Relaxed structures from a DFT study of these cases:
- dicarbonyl(cyclopentadienyl)cobalt adsorbed on a full inhibitor layer of butanethiol (bound by BuSH → C4H9S* + ½ H2; 5.7 per nm²) on bare Ru(0001)
- the reaction [C4H9S]* + CoCp(CO)2 → C5H5* + [C4H9S]Co(CO)2 (CoCp(CO)2 = dicarbonyl(cyclopentadienyl)cobalt) at a full inhibitor layer of butanethiol (bound by BuSH → C4H9S* + ½ H2; 5.7 per nm²) on bare Ru(0001)
- the reaction CoCp(CO)2 → Co(C5H5)(CO)* + CO* (CoCp(CO)2 = dicarbonyl(cyclopentadienyl)cobalt) at a full inhibitor layer of butanethiol (bound by BuSH → C4H9S* + ½ H2; 5.7 per nm²) on bare Ru(0001)
- the reaction CoCp(CO)2 → C7H4CoO2* + H* (by C-H scission; CoCp(CO)2 = dicarbonyl(cyclopentadienyl)cobalt) at a full inhibitor layer of butanethiol (bound by BuSH → C4H9S* + ½ H2; 5.7 per nm²) on bare Ru(0001)
- dicarbonyl(cyclopentadienyl)cobalt adsorbed on a full inhibitor layer of butanethiol (bound by BuSH → C4H9S* + ½ H2; 5.7 per nm²), less one molecule per cell, on bare Ru(0001)
- the reaction CoCp(CO)2 → C7H4CoO2* + H* (by C-H scission; CoCp(CO)2 = dicarbonyl(cyclopentadienyl)cobalt) at a full inhibitor layer of butanethiol (bound by BuSH → C4H9S* + ½ H2; 5.7 per nm²), less one molecule per cell, on bare Ru(0001)
- the reaction [C4H9S]* + CoCp(CO)2 → [C4H9S]Co(C5H5)(CO)* + CO (CoCp(CO)2 = dicarbonyl(cyclopentadienyl)cobalt) at a full inhibitor layer of butanethiol (bound by BuSH → C4H9S* + ½ H2; 5.7 per nm²), less one molecule per cell, on bare Ru(0001)
- the reaction CoCp(CO)2 → Co(C5H5)(CO)* + CO* (CoCp(CO)2 = dicarbonyl(cyclopentadienyl)cobalt) at a full inhibitor layer of butanethiol (bound by BuSH → C4H9S* + ½ H2; 5.7 per nm²), less one molecule per cell, on bare Ru(0001)

They can include metastable forms and reference structures, such as a clean host or a free molecule. Learned potentials proposed many of the starting structures, and made any amorphous part.

A slab (C39CoH77O2Ru100S8), relaxed in r2SCAN+rVV10 with the first 50 atoms held:
227
Lattice="13.485 0 0 -6.7425 11.6784 0 0 0 30" pbc="T T F"
Ru 0 1.557 6
Ru 2.697 1.557 6
Ru 5.394 1.557 6
Ru 8.091 1.557 6
Ru 10.788 1.557 6
Ru -1.349 3.893 6
Ru 1.348 3.893 6
Ru 4.045 3.893 6
Ru 6.742 3.893 6
Ru 9.439 3.893 6
Ru -2.697 6.229 6
Ru 0 6.229 6
Ru 2.697 6.229 6
Ru 5.394 6.229 6
Ru 8.091 6.229 6
Ru -4.046 8.564 6
Ru -1.349 8.564 6
Ru 1.348 8.564 6
Ru 4.045 8.564 6
Ru 6.742 8.564 6
Ru -5.394 10.9 6
Ru -2.697 10.9 6
Ru 0 10.9 6
Ru 2.697 10.9 6
Ru 5.394 10.9 6
Ru 1.348 0.779 8.126
Ru 4.045 0.779 8.126
Ru 6.742 0.779 8.126
Ru 9.439 0.779 8.126
Ru 12.136 0.779 8.126
Ru 0 3.114 8.126
Ru 2.697 3.114 8.126
Ru 5.394 3.114 8.126
Ru 8.091 3.114 8.126
Ru 10.788 3.114 8.126
Ru -1.349 5.45 8.126
Ru 1.348 5.45 8.126
Ru 4.045 5.45 8.126
Ru 6.742 5.45 8.126
Ru 9.439 5.45 8.126
Ru -2.697 7.786 8.126
Ru 0 7.786 8.126
Ru 2.697 7.786 8.126
Ru 5.394 7.786 8.126
Ru 8.091 7.786 8.126
Ru -4.046 10.121 8.126
Ru -1.349 10.121 8.126
Ru 1.348 10.121 8.126
Ru 4.045 10.121 8.126
Ru 6.742 10.121 8.126
Ru 8.091 1.549 10.226
Ru -0.002 1.556 10.232
Ru 5.386 1.554 10.235
Ru 10.784 1.558 10.232
Ru 1.35 3.885 10.241
Ru 4.04 3.89 10.245
Ru 6.737 3.902 10.239
Ru 9.448 3.902 10.248
Ru -2.712 6.229 10.218
Ru -0.009 6.222 10.229
Ru -4.06 8.59 10.25
Ru -1.34 8.562 10.217
Ru 1.353 8.555 10.238
Ru 4.053 8.562 10.231
Ru -5.408 10.9 10.231
Ru 0.001 10.903 10.243
Ru 2.701 10.903 10.223
Ru 2.682 1.551 10.256
Ru -1.373 3.899 10.252
Ru 2.699 6.218 10.251
Ru 5.412 6.248 10.258
Ru 8.104 6.222 10.285
Ru 6.742 8.58 10.285
Ru -2.708 10.894 10.26
Ru 5.408 10.88 10.263
Ru 1.344 0.785 12.297
Ru 4.05 0.783 12.317
Ru 6.79 0.77 12.289
Ru 9.444 0.756 12.29
Ru 12.148 0.753 12.3
Ru -0.003 3.141 12.302
Ru 2.678 3.137 12.338
Ru 5.415 3.113 12.306
Ru 8.081 3.133 12.284
Ru 10.793 3.086 12.329
Ru -1.336 5.43 12.313
Ru 4.05 5.413 12.316
Ru 6.702 5.427 12.287
Ru 1.332 5.464 12.284
Ru 2.657 7.748 12.296
Ru -2.681 7.77 12.259
Ru 0.006 7.826 12.294
Ru -1.351 10.076 12.29
Ru 1.353 10.113 12.301
Ru 4.025 10.111 12.306
Ru 8.128 7.78 12.447
Ru 5.367 7.766 12.452
Ru -4.001 10.164 12.463
Ru 6.79 10.161 12.451
Ru 9.41 5.395 12.574
C 6.774 8.523 13.792
S 5.466 1.488 13.996
S 3.842 8.589 14.033
S 10.725 1.469 14.068
S -3.82 7.111 14.053
S 0.08 9.337 14.103
S -0.228 4.62 14.175
S 3.592 4.236 14.275
S 8.594 4.074 14.353
C -3.563 10.265 14.383
Co -5.146 11.275 14.436
H 0.205 2.011 14.631
O 6.723 8.41 14.995
H 6.292 4.327 15.057
H 7.121 5.894 15.095
H 5.654 11.399 15.108
C 0.565 1.192 15.23
O -2.78 9.94 15.223
C 7.221 4.831 15.343
H -2.222 4.125 15.438
H 1.941 5.695 15.365
H 9.232 0.25 15.484
H 1.397 7.941 15.519
C 6.62 11.65 15.502
H -0.311 7.508 15.592
C 0.388 8.344 15.639
C 9.818 1.153 15.666
H 9.132 2.002 15.693
C -1.162 4.121 15.706
C 2.866 5.203 15.673
C 3.887 9.283 15.743
H 4.734 9.962 15.711
C 1.845 1.112 15.842
C 5.163 1.418 15.799
H 2.613 1.859 15.751
H 3.63 5.961 15.85
C -3.434 6.997 15.847
H 2.964 9.866 15.804
H 4.387 0.664 15.913
H -0.86 3.089 15.888
H -2.439 7.442 15.901
H 4.76 2.405 16.041
H -3.375 5.926 16.056
H 7.211 1.727 16.335
C -6.034 10.843 16.32
H 6.687 0.061 16.394
H -4.475 8.757 16.433
C -4.822 11.543 16.518
C 6.381 1.082 16.625
H 8.1 7.295 16.721
H 4.924 7.706 16.74
H 7.218 9.85 16.661
H 1.776 3.712 16.786
C 7.514 4.63 16.825
H -1.281 5.967 16.818
C -4.384 7.727 16.77
C 10.637 1.08 16.938
H 3.509 3.592 16.937
C 2.685 4.313 16.892
C -0.855 4.968 16.925
C 4.04 8.328 16.903
C 0.225 9.17 16.899
H -0.778 9.611 16.91
H 0.936 10.005 16.882
H 11.26 0.184 16.956
H 11.319 1.93 16.997
H 7.695 3.568 17.022
H 0.224 5.105 17.024
H 3.176 7.664 16.973
H -3.955 11.15 17.023
H 8.439 5.145 17.101
H 5.474 4.538 17.479
H 6.143 6.155 17.465
C 6.377 5.114 17.714
H 9.026 0.234 18.08
C 6.097 1.241 18.122
H 11.009 4.126 18.072
H 1.453 7.918 18.14
H 5.076 9.761 18.123
H 3.934 1.023 18.239
C 9.723 1.077 18.16
H 9.102 1.981 18.152
C -1.4 4.312 18.194
C 2.669 5.065 18.217
H 1.841 5.781 18.237
H -0.247 7.511 18.184
C -3.863 7.701 18.203
H -2.848 8.119 18.226
C 0.45 8.353 18.167
C 4.187 9.124 18.2
H -0.933 3.327 18.304
H 3.585 5.658 18.3
H 3.333 9.805 18.3
H -1.933 11.171 18.26
H 6.009 2.309 18.352
H -3.775 6.662 18.546
C 4.837 0.53 18.605
H 6.961 0.877 18.684
H -4.804 9.54 18.862
H 7.697 8.101 19.121
C -4.764 8.486 19.148
C 6.705 4.998 19.197
H 1.659 3.505 19.34
H 3.418 3.43 19.423
C 2.565 4.114 19.402
H -1.659 6.101 19.4
H 5.125 7.553 19.364
C 4.289 8.251 19.443
C 0.291 9.178 19.437
H 0.982 10.027 19.442
H 11.119 0.097 19.501
C 10.492 0.991 19.471
H 6.99 3.976 19.459
C -1.16 5.132 19.455
H 7.543 5.649 19.462
H -0.722 9.578 19.524
H 11.146 1.856 19.596
H -0.094 5.315 19.607
H 3.38 7.663 19.589
H 4.786 0.522 19.696
H 5.854 5.276 19.823
H -4.413 8.431 20.18
H 9.817 0.957 20.329
H -1.538 4.614 20.339
H 0.492 8.58 20.328
H 4.441 8.856 20.339
H 2.544 4.651 20.353

A slab (C39CoH77O2Ru100S8, net moment 1.5 μB), relaxed in r2SCAN+rVV10 with the first 50 atoms held:
227
Lattice="13.485 0 0 -6.7425 11.6784 0 0 0 30" pbc="T T F"
Ru 0 1.557 6
Ru 2.697 1.557 6
Ru 5.394 1.557 6
Ru 8.091 1.557 6
Ru 10.788 1.557 6
Ru -1.349 3.893 6
Ru 1.348 3.893 6
Ru 4.045 3.893 6
Ru 6.742 3.893 6
Ru 9.439 3.893 6
Ru -2.697 6.229 6
Ru 0 6.229 6
Ru 2.697 6.229 6
Ru 5.394 6.229 6
Ru 8.091 6.229 6
Ru -4.046 8.564 6
Ru -1.349 8.564 6
Ru 1.348 8.564 6
Ru 4.045 8.564 6
Ru 6.742 8.564 6
Ru -5.394 10.9 6
Ru -2.697 10.9 6
Ru 0 10.9 6
Ru 2.697 10.9 6
Ru 5.394 10.9 6
Ru 1.348 0.779 8.126
Ru 4.045 0.779 8.126
Ru 6.742 0.779 8.126
Ru 9.439 0.779 8.126
Ru 12.136 0.779 8.126
Ru 0 3.114 8.126
Ru 2.697 3.114 8.126
Ru 5.394 3.114 8.126
Ru 8.091 3.114 8.126
Ru 10.788 3.114 8.126
Ru -1.349 5.45 8.126
Ru 1.348 5.45 8.126
Ru 4.045 5.45 8.126
Ru 6.742 5.45 8.126
Ru 9.439 5.45 8.126
Ru -2.697 7.786 8.126
Ru 0 7.786 8.126
Ru 2.697 7.786 8.126
Ru 5.394 7.786 8.126
Ru 8.091 7.786 8.126
Ru -4.046 10.121 8.126
Ru -1.349 10.121 8.126
Ru 1.348 10.121 8.126
Ru 4.045 10.121 8.126
Ru 6.742 10.121 8.126
Ru 8.091 1.549 10.226
Ru 0 1.556 10.235
Ru 5.386 1.553 10.236
Ru 10.786 1.558 10.232
Ru 1.351 3.884 10.241
Ru 4.04 3.891 10.244
Ru 6.736 3.902 10.239
Ru 9.447 3.902 10.249
Ru -2.712 6.229 10.217
Ru -0.009 6.223 10.229
Ru -4.058 8.59 10.246
Ru -1.342 8.562 10.216
Ru 1.354 8.555 10.237
Ru 4.053 8.561 10.229
Ru -5.403 10.896 10.238
Ru 0.001 10.904 10.242
Ru 2.701 10.904 10.222
Ru 2.685 1.55 10.255
Ru -1.373 3.899 10.252
Ru 2.699 6.218 10.251
Ru 5.412 6.249 10.258
Ru 8.105 6.222 10.286
Ru 6.743 8.578 10.285
Ru -2.707 10.895 10.259
Ru 5.408 10.879 10.268
Ru 1.337 0.787 12.297
Ru 4.047 0.785 12.322
Ru 6.79 0.769 12.291
Ru 9.442 0.756 12.291
Ru 12.151 0.751 12.304
Ru -0.003 3.142 12.304
Ru 2.679 3.138 12.339
Ru 5.413 3.112 12.305
Ru 8.08 3.133 12.285
Ru 10.791 3.087 12.329
Ru -1.336 5.431 12.311
Ru 4.051 5.413 12.317
Ru 6.701 5.426 12.286
Ru 1.33 5.464 12.284
Ru 2.658 7.748 12.297
Ru -2.683 7.77 12.259
Ru 0.007 7.826 12.293
Ru -1.349 10.076 12.287
Ru 1.353 10.115 12.299
Ru 4.022 10.112 12.304
Ru 6.788 10.166 12.436
Ru 5.366 7.765 12.457
Ru 8.131 7.783 12.451
Ru -3.995 10.16 12.494
Ru 9.41 5.393 12.575
C 6.774 8.496 13.785
S 5.462 1.488 13.995
S 3.846 8.593 14.033
S 10.727 1.471 14.067
S -3.815 7.107 14.053
S 0.084 9.338 14.1
S -0.229 4.624 14.173
S 3.591 4.242 14.277
S 8.589 4.075 14.353
C -3.51 10.241 14.381
Co -5.11 11.297 14.447
H 0.246 2.045 14.678
O 6.735 8.444 14.992
H 6.288 4.327 15.066
H 7.116 5.895 15.096
H 5.664 11.446 15.138
O -2.749 9.936 15.247
C 0.592 1.221 15.279
C 7.218 4.832 15.347
H -2.229 4.151 15.436
H 1.934 5.701 15.362
C 13.371 0.007 15.542
H 9.226 0.266 15.486
H 1.407 7.95 15.518
H -0.302 7.523 15.605
C 0.4 8.357 15.642
C 9.822 1.162 15.669
H 9.145 2.02 15.697
C -1.17 4.136 15.704
C 2.864 5.22 15.667
C 3.916 9.293 15.739
H 4.771 9.962 15.696
C 5.165 1.418 15.799
H 2.629 1.877 15.839
H 3.624 5.986 15.831
C -3.437 7.008 15.848
H 2.999 9.886 15.805
H 4.396 0.657 15.917
C 1.855 1.135 15.915
H -0.878 3.101 15.886
H -2.445 7.459 15.904
H 4.751 2.402 16.039
H -3.372 5.939 16.063
H 7.214 1.745 16.321
H 6.698 0.076 16.401
H -4.491 8.765 16.425
C -6.042 10.869 16.356
C 6.388 1.099 16.622
C -4.821 11.558 16.571
H 8.092 7.299 16.709
H 4.948 7.715 16.739
H 7.201 9.874 16.686
H 1.797 3.727 16.798
C 7.52 4.635 16.827
H -1.271 5.982 16.817
C -4.395 7.736 16.764
C 10.64 1.08 16.94
H 3.532 3.626 16.94
C 2.7 4.339 16.895
C -0.851 4.981 16.923
C 4.066 8.341 16.902
C 0.247 9.192 16.897
H -0.753 9.637 16.911
H 0.962 10.023 16.873
H 11.25 0.175 16.959
H 11.335 1.92 16.999
H 7.7 3.574 17.026
H 0.229 5.11 17.016
H 3.2 7.68 16.973
H 8.448 5.149 17.096
H -3.964 11.156 17.086
H 5.483 4.554 17.493
H 6.16 6.167 17.476
C 6.39 5.124 17.724
H 9.019 0.255 18.084
C 6.109 1.273 18.119
H 11.015 4.141 18.075
H 1.474 7.939 18.14
H 5.104 9.776 18.116
H 3.946 1.057 18.245
C 9.727 1.09 18.163
H 9.117 2.001 18.156
C -1.394 4.328 18.194
C 2.683 5.097 18.216
H 1.846 5.803 18.237
H -0.227 7.54 18.191
C -3.884 7.713 18.201
H -2.874 8.143 18.232
C 0.473 8.379 18.168
C 4.217 9.138 18.198
H 6.023 2.343 18.339
H -0.926 3.343 18.305
H 3.592 5.701 18.291
H 3.362 9.817 18.301
H -1.921 11.206 18.279
H -3.786 6.674 18.541
C 4.851 0.569 18.613
H 6.975 0.914 18.682
H -4.847 9.54 18.865
H 7.663 8.091 19.098
C -4.802 8.484 19.142
C 6.726 5.007 19.204
H 1.703 3.524 19.347
H 3.462 3.481 19.428
C 2.597 4.15 19.406
H -1.651 6.121 19.394
H 5.159 7.565 19.357
C 4.325 8.266 19.441
C 0.322 9.21 19.435
H 1.017 10.055 19.436
H 11.114 0.093 19.5
C 10.496 0.994 19.473
H 7.006 3.983 19.466
C -1.15 5.152 19.451
H 7.569 5.653 19.465
H -0.688 9.615 19.524
H 11.161 1.851 19.598
H -0.084 5.339 19.597
H 3.415 7.68 19.595
H 4.803 0.572 19.704
H 5.88 5.29 19.835
H -4.464 8.42 20.178
H 9.822 0.966 20.332
H -1.522 4.638 20.339
H 0.523 8.614 20.328
H 4.487 8.871 20.335
H 2.568 4.691 20.354

A slab (C39CoH77O2Ru100S8), relaxed in r2SCAN+rVV10 with the first 50 atoms held:
227
Lattice="13.485 0 0 -6.7425 11.6784 0 0 0 30" pbc="T T F"
Ru 0 1.557 6
Ru 2.697 1.557 6
Ru 5.394 1.557 6
Ru 8.091 1.557 6
Ru 10.788 1.557 6
Ru -1.349 3.893 6
Ru 1.348 3.893 6
Ru 4.045 3.893 6
Ru 6.742 3.893 6
Ru 9.439 3.893 6
Ru -2.697 6.229 6
Ru 0 6.229 6
Ru 2.697 6.229 6
Ru 5.394 6.229 6
Ru 8.091 6.229 6
Ru -4.046 8.564 6
Ru -1.349 8.564 6
Ru 1.348 8.564 6
Ru 4.045 8.564 6
Ru 6.742 8.564 6
Ru -5.394 10.9 6
Ru -2.697 10.9 6
Ru 0 10.9 6
Ru 2.697 10.9 6
Ru 5.394 10.9 6
Ru 1.348 0.779 8.126
Ru 4.045 0.779 8.126
Ru 6.742 0.779 8.126
Ru 9.439 0.779 8.126
Ru 12.136 0.779 8.126
Ru 0 3.114 8.126
Ru 2.697 3.114 8.126
Ru 5.394 3.114 8.126
Ru 8.091 3.114 8.126
Ru 10.788 3.114 8.126
Ru -1.349 5.45 8.126
Ru 1.348 5.45 8.126
Ru 4.045 5.45 8.126
Ru 6.742 5.45 8.126
Ru 9.439 5.45 8.126
Ru -2.697 7.786 8.126
Ru 0 7.786 8.126
Ru 2.697 7.786 8.126
Ru 5.394 7.786 8.126
Ru 8.091 7.786 8.126
Ru -4.046 10.121 8.126
Ru -1.349 10.121 8.126
Ru 1.348 10.121 8.126
Ru 4.045 10.121 8.126
Ru 6.742 10.121 8.126
Ru 8.095 1.55 10.22
Ru 5.396 1.553 10.244
Ru 10.794 1.552 10.247
Ru 9.446 3.885 10.247
Ru -2.701 6.234 10.239
Ru -0.006 6.219 10.227
Ru 5.396 6.241 10.234
Ru 8.083 6.235 10.243
Ru -4.045 8.569 10.228
Ru -1.344 8.552 10.239
Ru 1.355 8.555 10.246
Ru 4.051 8.565 10.233
Ru 6.738 8.565 10.25
Ru 0.01 10.907 10.243
Ru 2.702 10.898 10.239
Ru 0.017 1.553 10.271
Ru 2.691 1.554 10.251
Ru -1.356 3.889 10.259
Ru 1.356 3.88 10.254
Ru 4.04 3.89 10.253
Ru 6.731 3.894 10.251
Ru 2.691 6.234 10.263
Ru -5.378 10.913 10.274
Ru -2.701 10.903 10.268
Ru 5.395 10.908 10.256
Ru 4.093 0.777 12.348
Ru 6.768 0.771 12.313
Ru 9.431 0.776 12.283
Ru 12.129 0.778 12.343
Ru 2.695 3.141 12.335
Ru 5.393 3.108 12.315
Ru 10.771 3.107 12.327
Ru -0.014 3.16 12.334
Ru 8.077 3.151 12.285
Ru 4.045 5.435 12.301
Ru 9.459 5.425 12.3
Ru -1.341 5.452 12.302
Ru 1.336 5.479 12.304
Ru 6.759 5.451 12.314
Ru -2.681 7.76 12.306
Ru 0.014 7.808 12.298
Ru 2.71 7.771 12.331
Ru 5.426 7.766 12.321
Ru 8.081 7.793 12.304
Ru -1.327 10.099 12.289
Ru 1.341 10.109 12.316
Ru 4.048 10.122 12.315
Ru 6.735 10.133 12.282
Ru 1.317 0.784 12.421
Ru -4.032 10.11 12.357
H 2.747 0.025 13.323
S -4.041 8.463 14.014
S 4.107 8.53 14.038
S 10.646 1.474 14.123
S 7.987 4.629 14.108
S 0.126 9.236 14.126
S 5.468 1.202 14.177
S 3.726 4.148 14.199
S -0.219 4.699 14.162
C 0.691 0.618 14.375
H 6.941 10.122 14.585
C 6.865 11.141 14.974
H 8.629 0.63 15.175
H 0.857 2.657 15.231
C 0.474 1.658 15.347
H 1.724 7.995 15.354
C 9.667 0.666 15.515
H 2.509 5.822 15.467
H -1.109 10.892 15.521
H 3.313 11.321 15.517
H 7.661 2.832 15.645
H -1.845 3.617 15.555
H 6.273 3.922 15.597
H -2.005 5.382 15.627
H 0.093 7.378 15.639
C 0.703 8.284 15.609
C 5.186 0.193 15.701
C 7.361 3.88 15.68
C -1.296 4.553 15.691
C 2.907 4.833 15.708
H 8.924 6.914 15.677
H 6.146 7.235 15.688
H 4.099 0.076 15.763
C -4.266 7.964 15.757
H 2.063 4.176 15.914
C 4.308 8.299 15.876
H 6.342 8.936 16.017
H 3.681 7.443 16.131
H -2.17 7.706 16.14
H 8.374 8.544 16.13
C 6.133 11.507 16.166
C 5.747 8.064 16.285
H 3.874 9.194 16.329
C -0.41 1.211 16.381
Co 1.348 0.244 16.537
H 4.738 5.466 16.646
C -3.049 8.136 16.636
H 1.061 10.076 16.738
H 6.835 0.994 16.824
C 9.846 1.357 16.849
H -2.842 9.202 16.784
H 5.544 10.848 16.785
C 5.749 0.883 16.931
H 10.879 1.679 16.942
H 9.244 2.268 16.887
H 0.3 3.819 16.934
C 7.893 4.595 16.902
H 8.991 4.584 16.882
C 3.88 4.823 16.873
H 7.594 5.648 16.875
C 0.612 9.087 16.889
H 5.345 1.897 16.997
H 4.277 3.812 16.983
C -0.491 4.572 16.976
H 0.022 5.536 17.083
H -0.441 9.252 17.127
H -0.743 1.787 17.228
C 2.413 1.347 17.281
C -5.037 10.718 17.701
H -3.413 6.37 17.783
C 5.924 7.77 17.779
H 2.362 8.274 17.812
O 2.968 2.128 17.929
H 3.28 11.175 17.913
H 8.439 0.229 18.035
C 9.509 0.459 18.036
H 5.471 6.804 18.008
C -3.299 7.441 17.971
H 6.997 7.653 17.968
H -1.903 3.375 18.083
H 2.991 6.319 18.141
H 0.915 7.355 18.128
C 1.3 8.378 18.051
C 5.432 0.128 18.222
H 7.666 2.903 18.211
H 6.301 3.986 18.21
C 7.394 3.963 18.197
C -1.337 4.303 18.219
H 2.229 4.749 18.236
C 3.201 5.247 18.176
H -0.784 10.852 18.224
H -2.376 11.56 18.244
H -2.084 5.089 18.334
H -4.255 7.776 18.378
H -1.233 7.368 18.621
H 4.29 8.944 18.628
H 5.845 9.789 18.598
O -4.851 10.025 18.609
C 5.37 8.816 18.739
C -2.207 7.691 18.995
H -2.143 8.757 19.227
C 9.909 1.081 19.368
H 10.991 1.23 19.417
H 0.254 3.411 19.397
C 7.943 4.654 19.436
C 3.989 4.923 19.439
C 1.155 9.079 19.395
H 1.555 10.094 19.358
C 5.799 0.905 19.479
H 6.871 1.118 19.517
H 5.271 1.86 19.515
H 9.435 2.056 19.508
H 4.167 3.849 19.517
C -0.488 4.211 19.479
H 9.036 4.611 19.458
H 4.958 5.425 19.464
H 7.658 5.709 19.458
H 0.053 5.145 19.654
H 0.11 9.146 19.7
H 5.555 8.518 19.773
H -2.4 7.157 19.928
H 9.623 0.447 20.21
H 1.695 8.538 20.175
H 3.437 5.234 20.33
H 5.542 0.343 20.379
H -1.101 4.011 20.361
H 7.57 4.187 20.35

A slab (C39CoH77O2Ru100S8), relaxed in r2SCAN+rVV10 with the first 50 atoms held:
227
Lattice="13.485 0 0 -6.7425 11.6784 0 0 0 30" pbc="T T F"
Ru 0 1.557 6
Ru 2.697 1.557 6
Ru 5.394 1.557 6
Ru 8.091 1.557 6
Ru 10.788 1.557 6
Ru -1.349 3.893 6
Ru 1.348 3.893 6
Ru 4.045 3.893 6
Ru 6.742 3.893 6
Ru 9.439 3.893 6
Ru -2.697 6.229 6
Ru 0 6.229 6
Ru 2.697 6.229 6
Ru 5.394 6.229 6
Ru 8.091 6.229 6
Ru -4.046 8.564 6
Ru -1.349 8.564 6
Ru 1.348 8.564 6
Ru 4.045 8.564 6
Ru 6.742 8.564 6
Ru -5.394 10.9 6
Ru -2.697 10.9 6
Ru 0 10.9 6
Ru 2.697 10.9 6
Ru 5.394 10.9 6
Ru 1.348 0.779 8.126
Ru 4.045 0.779 8.126
Ru 6.742 0.779 8.126
Ru 9.439 0.779 8.126
Ru 12.136 0.779 8.126
Ru 0 3.114 8.126
Ru 2.697 3.114 8.126
Ru 5.394 3.114 8.126
Ru 8.091 3.114 8.126
Ru 10.788 3.114 8.126
Ru -1.349 5.45 8.126
Ru 1.348 5.45 8.126
Ru 4.045 5.45 8.126
Ru 6.742 5.45 8.126
Ru 9.439 5.45 8.126
Ru -2.697 7.786 8.126
Ru 0 7.786 8.126
Ru 2.697 7.786 8.126
Ru 5.394 7.786 8.126
Ru 8.091 7.786 8.126
Ru -4.046 10.121 8.126
Ru -1.349 10.121 8.126
Ru 1.348 10.121 8.126
Ru 4.045 10.121 8.126
Ru 6.742 10.121 8.126
Ru 8.094 1.548 10.221
Ru 2.692 1.556 10.249
Ru 10.792 1.551 10.245
Ru 4.041 3.891 10.247
Ru 9.446 3.885 10.246
Ru -2.699 6.233 10.241
Ru -0.006 6.219 10.226
Ru 5.398 6.242 10.233
Ru 8.085 6.237 10.244
Ru -4.045 8.568 10.238
Ru -1.343 8.552 10.238
Ru 1.354 8.557 10.246
Ru 4.052 8.564 10.233
Ru 0.011 10.906 10.246
Ru 2.701 10.897 10.242
Ru 0.016 1.554 10.27
Ru 5.394 1.554 10.259
Ru -1.357 3.889 10.258
Ru 1.355 3.879 10.251
Ru 6.734 3.892 10.251
Ru 2.689 6.236 10.257
Ru 6.74 8.563 10.25
Ru -5.382 10.912 10.263
Ru -2.7 10.903 10.261
Ru 5.394 10.907 10.254
Ru 6.764 0.772 12.321
Ru 9.432 0.778 12.285
Ru 12.125 0.78 12.335
Ru 5.403 3.116 12.317
Ru 8.079 3.148 12.284
Ru 10.772 3.106 12.325
Ru -0.019 3.16 12.323
Ru -1.335 5.448 12.306
Ru 4.049 5.447 12.292
Ru 9.462 5.426 12.301
Ru 1.336 5.479 12.303
Ru 6.764 5.454 12.315
Ru -2.679 7.763 12.306
Ru 0.009 7.806 12.295
Ru 2.715 7.773 12.327
Ru 5.431 7.764 12.321
Ru 8.088 7.795 12.31
Ru -4.034 10.128 12.323
Ru -1.337 10.107 12.286
Ru 1.341 10.103 12.322
Ru 4.048 10.12 12.315
Ru 6.744 10.137 12.278
Ru 1.316 0.735 12.411
Ru 4.097 0.753 12.353
Ru 2.707 3.166 12.354
H 2.663 1.558 13.285
S -4.026 8.492 14.02
S 4.114 8.514 14.041
S 10.662 1.461 14.122
S 7.999 4.622 14.103
S 0.143 9.203 14.136
S 5.471 1.116 14.218
S 3.812 4.151 14.172
S -0.187 4.674 14.155
C 0.721 0.454 14.356
H 6.971 9.96 14.576
C 6.886 10.982 14.953
H 8.693 0.511 15.173
H 0.847 2.511 15.186
C 0.481 1.507 15.317
H 1.737 7.88 15.295
C 9.725 0.605 15.515
H -1.829 3.624 15.547
H 2.486 5.651 15.533
H -1.035 10.784 15.537
H 3.43 11.286 15.524
H 7.674 2.813 15.625
H 6.306 3.928 15.62
H 9.025 6.841 15.615
H 0.093 7.322 15.618
C 0.737 8.205 15.583
C 5.258 0.079 15.733
C 7.395 3.865 15.681
C -1.239 4.533 15.698
C 2.963 4.686 15.724
H -1.915 5.392 15.67
H 6.124 7.115 15.71
C -4.225 7.901 15.741
H -2.567 11.627 15.828
H 2.176 3.952 15.893
C 4.299 8.207 15.87
H 6.343 8.815 16.022
H 3.67 7.34 16.081
H -2.124 7.714 16.134
H 8.384 8.416 16.137
C 6.146 11.357 16.137
C -0.412 1.066 16.341
C 5.732 7.957 16.294
H 3.856 9.082 16.353
Co 1.355 0.109 16.519
C -3.02 8.108 16.629
H 4.751 5.396 16.688
H 1.213 9.953 16.737
H 6.939 0.858 16.825
C 9.858 1.316 16.845
H -2.851 9.179 16.789
H 5.56 10.701 16.759
C 5.853 0.769 16.949
H 10.855 1.744 16.923
H 9.168 2.161 16.89
H 0.334 3.691 16.901
H 9.059 4.505 16.871
C 7.963 4.556 16.9
C 3.932 4.698 16.892
H 7.702 5.62 16.879
C 0.706 8.99 16.876
H 5.468 1.791 17.013
H 4.384 3.709 16.977
C -0.411 4.488 16.967
H 0.156 5.42 17.074
H -0.334 9.215 17.123
C 2.471 1.198 17.206
H -0.76 1.646 17.179
C -5.046 10.611 17.717
O 3.077 1.969 17.82
H -3.34 6.321 17.761
C 5.893 7.679 17.794
H 2.401 8.044 17.781
H 3.478 11.16 17.908
H 8.577 0.065 18.045
C 9.622 0.392 18.036
H 5.422 6.725 18.035
C -3.254 7.393 17.958
H 6.962 7.547 17.992
C 1.352 8.225 18.027
H -1.849 3.345 18.097
H 0.893 7.233 18.102
H 7.679 2.87 18.208
C 7.45 3.939 18.197
H 6.359 4.006 18.218
C -1.254 4.257 18.22
H 2.284 4.482 18.24
C 3.219 5.048 18.198
H 2.934 6.103 18.181
C 5.539 0.033 18.253
H -1.976 5.067 18.331
H -0.691 10.749 18.261
H -2.273 11.484 18.291
H -4.22 7.7 18.365
H -1.19 7.35 18.617
H 4.276 8.898 18.615
H 5.849 9.708 18.597
O -4.865 9.938 18.641
C 5.351 8.747 18.738
C -2.17 7.661 18.986
H -2.12 8.728 19.218
H 1.744 9.909 19.34
C 9.974 1.046 19.365
H 11.038 1.294 19.407
H 0.313 3.331 19.406
H 9.125 4.526 19.446
C 8.034 4.605 19.435
C 1.267 8.928 19.375
C 5.935 0.82 19.494
H 7.011 1.012 19.518
H 5.426 1.785 19.523
H 9.414 1.973 19.512
H 4.277 3.693 19.512
C -0.403 4.155 19.478
C 4.018 4.752 19.461
H 4.946 5.327 19.509
H 7.784 5.668 19.465
H 0.169 5.073 19.637
H 0.231 9.075 19.684
H 5.517 8.452 19.777
H -2.359 7.124 19.919
H 9.754 0.387 20.208
H 1.766 8.343 20.151
H 5.677 0.276 20.406
H -1.019 3.988 20.364
H 7.655 4.145 20.35
H 3.435 4.995 20.352
